Relaxed surfaces of Cu9Sn8Pb2 (P-3m1)

Miller indices refer to the conventional cell with roughly a = 4.1 Å, c = 25.1 Å. A slab's termination, or an adsorbate's site, needn't be the most stable one. Unless it was free, the lattice is the bulk crystal's, which may come from another functional.

A (0001) slab (9 Cu, 2 Pb and 8 Sn atoms), relaxed in r2SCAN:
19
Lattice="4.1163 0 0 -2.0581 3.5648 0 0 0 37.4358" pbc="T T F"
Pb 2.058 1.188 7.184
Cu 0 0 8.667
Sn 0 2.377 9.775
Cu 0 0 11.173
Sn 2.058 1.188 12.393
Cu 0 0 13.682
Sn 0 2.377 14.937
Cu 0 0 16.196
Sn 2.058 1.188 17.455
Cu 0 0 18.718
Sn 0 2.377 19.981
Cu 0 0 21.24
Sn 2.058 1.188 22.499
Cu 0 0 23.754
Sn 0 2.377 25.043
Cu 0 0 26.263
Sn 2.058 1.188 27.66
Cu 0 0 28.769
Pb 0 2.377 30.251

A (0001) slab with H added as an adsorbate (27 Cu, 1 H, 6 Pb and 24 Sn atoms), relaxed in r2SCAN with the first 30 atoms held:
58
Lattice="0 7.1296 0 -6.1744 3.5648 0 0 0 37.4358" pbc="T T F"
Pb -2.058 1.188 5.934
Pb -4.116 4.753 5.934
Pb 0 4.753 5.934
Cu 0 0 7.417
Cu -2.058 3.565 7.417
Cu -4.116 7.13 7.417
Sn -4.116 2.377 8.525
Sn 0 2.377 8.525
Sn -2.058 5.941 8.525
Cu 0 0 9.923
Cu -2.058 3.565 9.923
Cu -4.116 7.13 9.923
Sn -2.058 1.188 11.143
Sn -4.116 4.753 11.143
Sn 0 4.753 11.143
Cu 0 0 12.432
Cu -2.058 3.565 12.432
Cu -4.116 7.13 12.432
Sn -4.116 2.377 13.687
Sn 0 2.377 13.687
Sn -2.058 5.941 13.687
Cu 0 0 14.946
Cu -2.058 3.565 14.946
Cu -4.116 7.13 14.946
Sn -2.058 1.188 16.205
Sn -4.116 4.753 16.205
Sn 0 4.753 16.205
Cu 0 0 17.468
Cu -2.058 3.565 17.468
Cu -4.116 7.13 17.468
Sn -4.118 2.377 18.701
Sn 0 2.376 18.703
Sn -2.057 5.942 18.701
Cu -2.058 3.565 19.976
Cu -4.117 7.13 19.976
Cu 0 7.127 19.983
Sn -2.057 1.187 21.24
Sn -4.117 4.752 21.24
Sn 0 4.754 21.245
Cu 0 0.004 22.504
Cu -2.058 3.563 22.477
Cu -4.117 7.127 22.477
Sn -4.109 2.374 23.755
Sn 0 2.383 23.761
Sn -2.065 5.939 23.755
Cu 0 0 25.02
Cu -2.055 3.569 24.972
Cu -4.12 7.134 24.972
Sn 0 4.748 26.377
Sn -4.095 4.75 26.363
Sn -2.08 8.315 26.363
Cu 0 0.005 27.483
Cu -2.049 3.547 27.469
Cu -4.125 7.112 27.469
H 0 0.23 29.016
Pb -3.983 2.303 28.979
Pb 0 2.574 29.042
Pb -2.192 5.868 28.979

A (0001) slab with H added as an adsorbate (27 Cu, 1 H, 6 Pb and 24 Sn atoms), relaxed in r2SCAN with the first 30 atoms held:
58
Lattice="0 7.1296 0 -6.1744 3.5648 0 0 0 37.4358" pbc="T T F"
Pb -2.058 1.188 5.934
Pb -4.116 4.753 5.934
Pb 0 4.753 5.934
Cu 0 0 7.417
Cu -2.058 3.565 7.417
Cu -4.116 7.13 7.417
Sn -4.116 2.377 8.525
Sn 0 2.377 8.525
Sn -2.058 5.941 8.525
Cu 0 0 9.923
Cu -2.058 3.565 9.923
Cu -4.116 7.13 9.923
Sn -2.058 1.188 11.143
Sn -4.116 4.753 11.143
Sn 0 4.753 11.143
Cu 0 0 12.432
Cu -2.058 3.565 12.432
Cu -4.116 7.13 12.432
Sn -4.116 2.377 13.687
Sn 0 2.377 13.687
Sn -2.058 5.941 13.687
Cu 0 0 14.946
Cu -2.058 3.565 14.946
Cu -4.116 7.13 14.946
Sn -2.058 1.188 16.205
Sn -4.116 4.753 16.205
Sn 0 4.753 16.205
Cu 0 0 17.468
Cu -2.058 3.565 17.468
Cu -4.116 7.13 17.468
Sn -4.114 2.377 18.707
Sn -6.173 5.943 18.707
Sn -2.059 5.941 18.704
Cu 0 0 19.978
Cu -2.057 3.566 19.978
Cu -4.115 7.13 19.978
Sn -2.063 1.191 21.239
Sn 0 4.748 21.239
Sn -4.12 4.751 21.232
Cu -2.067 3.567 22.491
Cu -4.119 7.121 22.491
Cu -0.009 7.124 22.485
Sn -0.012 2.382 23.736
Sn -2.074 5.932 23.745
Sn -4.118 9.493 23.736
Cu -2.012 3.565 25.011
Cu -0.073 7.087 24.975
Cu -4.093 7.169 25.011
Sn -4.178 4.717 26.097
Sn -2.02 1.281 26.484
Sn -6.075 8.305 26.484
Cu -6.071 3.624 27.49
Cu -2.14 3.794 27.541
Cu -3.959 6.944 27.541
H -2.989 5.404 27.792
Pb -0.077 2.498 28.962
Pb -4.05 9.378 28.962
Pb -1.681 6.159 29.287
